Relaxed crystal structures

Ta4CN (P-3m1), relaxed in r2SCAN+rVV10:
{"group": "P-3m1", "cell": {"a": 3.096, "c": 9.749}, "sites": [["Ta", "2d", "1/3", "2/3", 0.1284], ["Ta", "2d", "1/3", "2/3", 0.6259], ["C", "1a", 0, 0, 0], ["N", "1b", 0, 0, 0.5]]}

Ta3CN2 (P-62m), relaxed in r2SCAN+rVV10:
{"group": "P-62m", "cell": {"a": 5.135, "c": 2.866}, "sites": [["Ta", "3g", 0.3327, 0, 0.5], ["C", "1a", 0, 0, 0], ["N", "2c", "1/3", "2/3", 0]]}

Ti3CN (P3m1), relaxed in r2SCAN+rVV10:
{"group": "P3m1", "cell": {"a": 3.045, "c": 7.216}, "sites": [["Ti", "1a", 0, 0, 0], ["Ti", "1b", "1/3", "2/3", 0.326], ["Ti", "1c", "2/3", "1/3", 0.6783], ["C", "1c", "2/3", "1/3", 0.1755], ["N", "1b", "1/3", "2/3", 0.8251]]}

Ta4C2N (P63/mmc), relaxed in r2SCAN+rVV10:
{"group": "P6_3/mmc", "cell": {"a": 3.116, "c": 20.338}, "sites": [["Ta", "4f", "1/3", "2/3", 0.1796], ["Ta", "4f", "1/3", "2/3", 0.5616], ["C", "4e", 0, 0, 0.1193], ["N", "2d", "1/3", "2/3", 0.75]]}

Ta4C2N (P63/mmc), relaxed in r2SCAN+rVV10:
{"group": "P6_3/mmc", "cell": {"a": 3.058, "c": 20.888}, "sites": [["Ta", "4f", "1/3", "2/3", 0.1806], ["Ta", "4f", "1/3", "2/3", 0.5579], ["C", "4e", 0, 0, 0.1176], ["N", "2b", 0, 0, 0.25]]}

Ta4C2N (P-3m1), relaxed in r2SCAN+rVV10:
{"group": "P-3m1", "cell": {"a": 3.065, "c": 10.343}, "sites": [["Ta", "2d", "1/3", "2/3", 0.1167], ["Ta", "2d", "1/3", "2/3", 0.6358], ["C", "2c", 0, 0, 0.2372], ["N", "1b", 0, 0, 0.5]]}

Hf3CN (R3m), relaxed in r2SCAN+rVV10:
{"group": "R3m", "cell": {"a": 3.252, "c": 23.349}, "sites": [["Hf", "3a", 0, 0, 0], ["Hf", "3a", 0, 0, 0.7767], ["Hf", "3a", 0, 0, 0.2232], ["C", "3a", 0, 0, 0.3898], ["N", "3a", 0, 0, 0.609]]}

V6C2N (P-31m), relaxed in r2SCAN+rVV10:
{"group": "P-31m", "cell": {"a": 4.965, "c": 4.454}, "sites": [["V", "6k", 0.3311, 0, 0.254], ["N", "1a", 0, 0, 0], ["C", "2c", "1/3", "2/3", 0]]}

V4CN (P-3m1), relaxed in r2SCAN+rVV10:
{"group": "P-3m1", "cell": {"a": 2.864, "c": 8.879}, "sites": [["V", "2d", "1/3", "2/3", 0.1286], ["V", "2d", "1/3", "2/3", 0.6251], ["C", "1a", 0, 0, 0], ["N", "1b", 0, 0, 0.5]]}

Ta4CN (C2/m), relaxed in r2SCAN+rVV10:
{"group": "C2/m", "cell": {"a": 11.146, "b": 3.093, "c": 5.355, "beta": 118.78}, "sites": [["Ta", "4i", 0.128, 0, 0.797], ["Ta", "4i", 0.3733, 0, 0.7057], ["C", "2a", 0, 0, 0], ["N", "2d", 0, 0.5, 0.5]]}

Ta4CN (P21/c), relaxed in r2SCAN+rVV10:
{"group": "P2_1/c", "cell": {"a": 6.042, "b": 4.873, "c": 6.245, "beta": 118.92}, "sites": [["Ta", "4e", 0.1734, 0.2392, 0.3447], ["Ta", "4e", 0.3291, 0.7406, 0.1572], ["C", "2a", 0, 0, 0], ["N", "2b", 0.5, 0, 0]]}

Ta4CN (P312), relaxed in r2SCAN+rVV10:
{"group": "P312", "cell": {"a": 5.331, "c": 9.815}, "sites": [["Ta", "6l", 0.0035, 0.3342, 0.3774], ["Ta", "6l", 0.0034, 0.3343, 0.8763], ["C", "2g", 0, 0, 0.2512], ["C", "1e", "2/3", "1/3", 0], ["N", "2h", "1/3", "2/3", 0.2514], ["N", "1f", "2/3", "1/3", 0.5]]}

Ta4CN (P312), relaxed in r2SCAN+rVV10:
{"group": "P312", "cell": {"a": 5.333, "c": 9.802}, "sites": [["Ta", "6l", 0.0036, 0.3341, 0.6273], ["Ta", "6l", 0.0048, 0.3334, 0.1279], ["C", "1a", 0, 0, 0], ["C", "1b", 0, 0, 0.5], ["C", "1c", "1/3", "2/3", 0], ["N", "1d", "1/3", "2/3", 0.5], ["N", "2i", "2/3", "1/3", 0.2509]]}
